Relaxed structures: P6/mmm CoSn(10-10) on P-3m1 CaZn2P2(10-11)

3 cells of CoSn(10-10) on 2 of CaZn2P2(10-11), with [0001] along [1-210]; the film is strained by −2.8% and −4.1% in the plane and +2.8% along its normal. The learned potential PET-MAD placed the film on the substrate, for up to three pairs of terminations. DFT then relaxed up to 6 Å on each side of the interface, with the rest of the substrate held and the rest of the film rigid, and the same atoms of each slab alone.

The interface (16 Ca, 27 Co, 32 P, 27 Sn and 32 Zn atoms), relaxed in r2SCAN+rVV10:
134
Lattice="4.0037 0 0 0 15.2485 0 0 0 50.4" pbc="T T F"
Zn 2.001 0.919 6.657
Zn 4.003 8.544 6.657
P 4.003 2.108 6.82
P 2.001 9.732 6.82
Ca 1.998 4.2 7.094
Ca 3.999 11.824 7.094
P 3.999 6.285 7.24
P 1.997 13.909 7.24
Zn 1.999 7.332 8.108
Zn 4.001 14.956 8.108
Zn 0.001 2.478 9.232
Zn 2.002 10.103 9.232
P 2.001 3.659 9.947
P 4.002 11.283 9.947
Ca 4.002 5.782 10.174
Ca 2 13.406 10.174
P 4.001 0.269 10.425
P 1.999 7.893 10.425
Zn 2.002 1.433 11.092
Zn 0 9.057 11.092
Zn 2.002 4.094 12.328
Zn 0 11.719 12.328
P 0 5.247 13.037
P 2.002 12.872 13.037
Ca 2.002 7.364 13.254
Ca 0 14.988 13.254
P 2.002 1.857 13.471
P 0 9.481 13.471
Zn 0 3.01 14.18
Zn 2.002 10.634 14.18
Zn 0 5.671 15.416
Zn 2.002 13.295 15.416
P 2.002 6.824 16.125
P 0 14.449 16.125
Ca 2.002 1.317 16.342
Ca 0 8.941 16.342
P 0 3.433 16.559
P 2.002 11.058 16.559
Zn 2.002 4.587 17.268
Zn 0 12.211 17.268
Zn 2.002 7.248 18.504
Zn 0 14.872 18.504
P 2.002 0.777 19.213
P 0 8.401 19.213
Ca 0 2.894 19.43
Ca 2.002 10.518 19.43
P 2.002 5.01 19.647
P 0 12.635 19.647
Zn 0 6.163 20.356
Zn 2.002 13.788 20.356
Zn 2.002 1.201 21.592
Zn 0 8.825 21.592
P 0 2.354 22.301
P 2.002 9.978 22.301
Ca 2.002 4.471 22.518
Ca 0 12.095 22.518
P 0 6.587 22.735
P 2.002 14.211 22.735
Zn 0 0.116 23.444
Zn 2.002 7.74 23.444
Zn 1.997 10.383 24.65
Zn 0.001 2.804 24.705
P 0.007 11.528 25.283
P 1.984 3.928 25.513
Ca 2.033 13.657 25.522
Ca 3.959 6.088 25.712
P 0.084 0.558 25.758
P 1.931 8.199 25.913
Zn 2.114 1.627 26.544
Zn 3.912 9.41 26.572
Zn 0 12.036 27.601
Zn 2.002 4.52 27.857
P 2.033 13.166 28.274
Ca 0.126 15.124 28.506
P 3.914 5.546 28.782
Ca 1.812 7.741 28.86
P 2.207 1.881 29.008
P 3.768 9.963 29.007
Zn 0.203 3.105 29.056
Zn 1.694 11.254 29.659
Co 3.28 1.129 31.03
Co 3.6 6.014 31.002
Co 3.603 10.974 31.148
Sn 3.49 13.615 31.306
Sn 3.588 8.483 31.501
Sn 3.437 3.568 31.584
Sn 1.387 0.943 32.532
Sn 1.555 6.028 32.493
Sn 1.562 11.079 32.596
Co 3.436 14.962 33.522
Co 3.44 2.144 33.641
Co 3.553 9.86 33.646
Co 3.511 12.329 33.559
Co 3.507 4.848 33.697
Co 3.549 7.18 33.687
Sn 1.478 13.647 34.286
Sn 1.475 3.474 34.352
Sn 1.54 8.543 34.351
Co 3.491 13.651 35.837
Sn 3.484 0.923 35.91
Co 3.489 3.471 35.881
Co 3.521 8.562 35.884
Sn 3.511 11.113 35.905
Sn 3.509 6.022 35.98
Sn 1.499 3.48 37.4
Sn 1.499 8.562 37.4
Sn 1.499 13.645 37.4
Co 3.502 2.21 38.206
Co 3.5 4.751 38.203
Co 3.502 7.293 38.206
Co 3.5 9.833 38.203
Co 3.502 12.376 38.206
Co 3.5 14.916 38.203
Sn 1.498 0.939 39.036
Sn 1.498 6.022 39.036
Sn 1.498 11.104 39.036
Co 3.5 0.941 40.547
Sn 3.506 3.482 40.457
Co 3.5 6.024 40.547
Sn 3.506 8.564 40.457
Co 3.5 11.106 40.547
Sn 3.506 13.647 40.457
Sn 1.497 0.938 42.17
Sn 1.497 6.021 42.17
Sn 1.496 11.104 42.17
Co 3.498 2.303 42.703
Co 3.499 4.657 42.703
Co 3.498 7.386 42.703
Co 3.499 9.74 42.703
Co 3.498 12.468 42.703
Co 3.499 14.823 42.703
Sn 1.496 3.48 43.776
Sn 1.496 8.562 43.776
Sn 1.496 13.645 43.776

The strained slab of P6/mmm CoSn(10-10) alone (27 Co and 27 Sn atoms), relaxed in r2SCAN+rVV10:
54
Lattice="4.0037 0 0 0 15.2485 0 0 0 25.6" pbc="T T F"
Co 3.487 0.96 6.531
Co 3.487 6.042 6.531
Co 3.487 11.125 6.531
Sn 3.489 3.501 6.602
Sn 3.489 8.583 6.602
Sn 3.489 13.666 6.602
Sn 1.485 0.959 7.879
Sn 1.485 6.042 7.879
Sn 1.485 11.125 7.879
Co 3.487 2.191 8.876
Co 3.487 4.81 8.876
Co 3.487 7.274 8.877
Co 3.487 9.893 8.876
Co 3.487 12.357 8.876
Co 3.487 14.976 8.877
Sn 1.485 3.5 9.605
Sn 1.485 8.583 9.605
Sn 1.485 13.666 9.605
Co 3.487 3.5 11.148
Co 3.487 8.583 11.149
Co 3.487 13.665 11.149
Sn 3.487 0.959 11.18
Sn 3.487 6.041 11.18
Sn 3.487 11.124 11.18
Sn 1.486 3.499 12.67
Sn 1.486 8.581 12.67
Sn 1.486 13.664 12.67
Co 3.489 2.229 13.476
Co 3.487 4.77 13.474
Co 3.489 7.312 13.476
Co 3.487 9.853 13.474
Co 3.489 12.395 13.476
Co 3.487 14.935 13.474
Sn 1.485 0.958 14.306
Sn 1.485 6.041 14.306
Sn 1.485 11.123 14.306
Sn 3.492 3.501 15.728
Sn 3.492 8.584 15.728
Sn 3.492 13.666 15.728
Co 3.486 0.96 15.817
Co 3.486 6.043 15.817
Co 3.486 11.126 15.817
Sn 1.483 0.957 17.441
Sn 1.483 6.04 17.441
Sn 1.483 11.123 17.441
Co 3.484 2.322 17.973
Co 3.485 4.676 17.974
Co 3.484 7.405 17.973
Co 3.485 9.759 17.974
Co 3.484 12.488 17.973
Co 3.485 14.842 17.974
Sn 1.483 3.499 19.046
Sn 1.483 8.582 19.046
Sn 1.483 13.664 19.046

The interface (16 Ca, 27 Co, 32 P, 27 Sn and 32 Zn atoms), relaxed in r2SCAN+rVV10:
134
Lattice="4.0037 0 0 0 15.2485 0 0 0 50.4" pbc="T T F"
Zn 2.001 0.919 6.63
Zn 4.003 8.544 6.63
P 4.003 2.108 6.793
P 2.001 9.732 6.793
Ca 1.998 4.2 7.067
Ca 3.999 11.824 7.067
P 3.999 6.285 7.213
P 1.997 13.909 7.213
Zn 1.999 7.332 8.081
Zn 4.001 14.956 8.081
Zn 0.001 2.478 9.204
Zn 2.002 10.103 9.204
P 2.001 3.659 9.919
P 4.002 11.283 9.919
Ca 4.002 5.782 10.147
Ca 2 13.406 10.147
P 4.001 0.269 10.398
P 1.999 7.893 10.398
Zn 2.002 1.433 11.064
Zn 0 9.057 11.064
Zn 2.002 4.094 12.301
Zn 0 11.719 12.301
P 0 5.247 13.01
P 2.002 12.872 13.01
Ca 2.002 7.364 13.227
Ca 0 14.988 13.227
P 2.002 1.857 13.444
P 0 9.481 13.444
Zn 0 3.01 14.152
Zn 2.002 10.634 14.152
Zn 0 5.671 15.389
Zn 2.002 13.295 15.389
P 2.002 6.824 16.098
P 0 14.449 16.098
Ca 2.002 1.317 16.315
Ca 0 8.941 16.315
P 0 3.433 16.532
P 2.002 11.058 16.532
Zn 2.002 4.587 17.24
Zn 0 12.211 17.24
Zn 2.002 7.248 18.477
Zn 0 14.872 18.477
P 2.002 0.777 19.186
P 0 8.401 19.186
Ca 0 2.894 19.403
Ca 2.002 10.518 19.403
P 2.002 5.01 19.62
P 0 12.635 19.62
Zn 0 6.163 20.328
Zn 2.002 13.788 20.328
Zn 2.002 1.201 21.565
Zn 0 8.825 21.565
P 0 2.354 22.274
P 2.002 9.978 22.274
Ca 2.002 4.471 22.491
Ca 0 12.095 22.491
P 0 6.587 22.708
P 2.002 14.211 22.708
Zn 0 0.116 23.416
Zn 2.002 7.74 23.416
Zn 0 2.767 24.648
Zn 1.993 10.43 24.65
P 2.033 3.91 25.353
P 3.961 11.556 25.417
Ca 0.07 6.02 25.546
Ca 1.917 13.681 25.616
P 3.874 0.52 25.803
P 2.133 8.19 25.762
Zn 1.833 1.677 26.466
Zn 0.169 9.335 26.518
Zn 2.188 4.241 27.787
Zn 3.933 11.933 27.843
P 0.229 5.532 28.319
Ca 2.349 7.611 28.498
P 1.888 13.141 28.515
Ca 3.959 0.072 28.784
P 2.061 2.092 28.811
P 0.428 9.719 28.938
Zn 2.555 10.311 30.21
Zn 3.435 5.118 30.387
Sn 1.201 12.861 31
Sn 1.156 2.663 31.06
Sn 1.029 7.782 31.436
Co 3.085 11.705 32.237
Co 3.129 3.788 32.3
Co 3.057 6.553 32.298
Co 3.231 13.941 32.295
Co 3.205 1.555 32.363
Co 3.032 8.963 32.352
Sn 1.206 0.112 32.783
Sn 1.066 10.373 32.931
Sn 1.107 5.158 32.964
Co 3.17 0.12 34.425
Co 3.116 5.206 34.506
Co 3.092 10.337 34.488
Sn 3.139 2.669 34.65
Sn 3.096 7.764 34.617
Sn 3.128 12.848 34.624
Sn 1.136 0.134 35.986
Sn 1.118 5.221 36.038
Sn 1.111 10.306 36.024
Co 3.122 1.409 36.851
Co 3.123 3.951 36.854
Co 3.122 6.491 36.851
Co 3.123 9.034 36.854
Co 3.122 11.574 36.851
Co 3.123 14.117 36.854
Sn 1.121 2.679 37.657
Sn 1.121 7.762 37.657
Sn 1.121 12.845 37.657
Sn 3.127 0.14 39.152
Co 3.122 2.682 39.166
Sn 3.127 5.223 39.152
Co 3.122 7.764 39.166
Sn 3.127 10.305 39.152
Co 3.122 12.847 39.166
Sn 1.12 2.681 40.711
Sn 1.12 7.764 40.711
Sn 1.12 12.847 40.711
Co 3.121 3.981 41.449
Co 3.121 9.064 41.449
Co 3.121 14.147 41.449
Co 3.122 1.382 41.451
Co 3.122 6.465 41.451
Co 3.122 11.547 41.451
Sn 1.118 0.139 42.42
Sn 1.118 5.222 42.42
Sn 1.118 10.305 42.42
Sn 3.125 2.684 43.749
Sn 3.125 7.767 43.749
Sn 3.125 12.85 43.749
Co 3.118 0.142 43.772
Co 3.118 5.224 43.772
Co 3.118 10.307 43.772

The strained slab of P6/mmm CoSn(10-10) alone (27 Co and 27 Sn atoms), relaxed in r2SCAN+rVV10:
54
Lattice="4.0037 0 0 0 15.2485 0 0 0 25.6" pbc="T T F"
Sn 1.118 2.647 6.62
Sn 1.118 7.73 6.62
Sn 1.118 12.813 6.62
Co 3.119 1.484 7.638
Co 3.119 3.81 7.638
Co 3.119 6.567 7.638
Co 3.119 8.893 7.638
Co 3.119 11.649 7.638
Co 3.119 13.976 7.638
Sn 1.118 0.106 8.162
Sn 1.118 5.189 8.162
Sn 1.118 10.271 8.162
Co 3.12 0.106 9.751
Co 3.12 5.189 9.751
Co 3.12 10.271 9.751
Sn 3.12 2.647 9.912
Sn 3.12 7.73 9.912
Sn 3.12 12.813 9.912
Sn 1.118 0.105 11.291
Sn 1.118 5.188 11.291
Sn 1.118 10.271 11.291
Co 3.119 1.376 12.127
Co 3.121 3.919 12.129
Co 3.119 6.459 12.127
Co 3.121 9.001 12.129
Co 3.119 11.542 12.127
Co 3.121 14.084 12.129
Sn 1.118 2.647 12.932
Sn 1.118 7.73 12.932
Sn 1.118 12.813 12.932
Sn 3.124 0.108 14.427
Co 3.119 2.649 14.441
Sn 3.124 5.19 14.427
Co 3.119 7.732 14.441
Sn 3.124 10.273 14.427
Co 3.119 12.815 14.441
Sn 1.117 2.649 15.986
Sn 1.117 7.732 15.986
Sn 1.117 12.815 15.986
Co 3.119 1.349 16.726
Co 3.118 3.949 16.724
Co 3.119 6.432 16.726
Co 3.118 9.032 16.724
Co 3.119 11.515 16.726
Co 3.118 14.115 16.724
Sn 1.115 0.107 17.695
Sn 1.115 5.189 17.695
Sn 1.115 10.272 17.695
Co 3.115 0.109 19.047
Sn 3.122 2.651 19.024
Co 3.115 5.192 19.047
Sn 3.122 7.734 19.024
Co 3.115 10.275 19.047
Sn 3.122 12.817 19.024
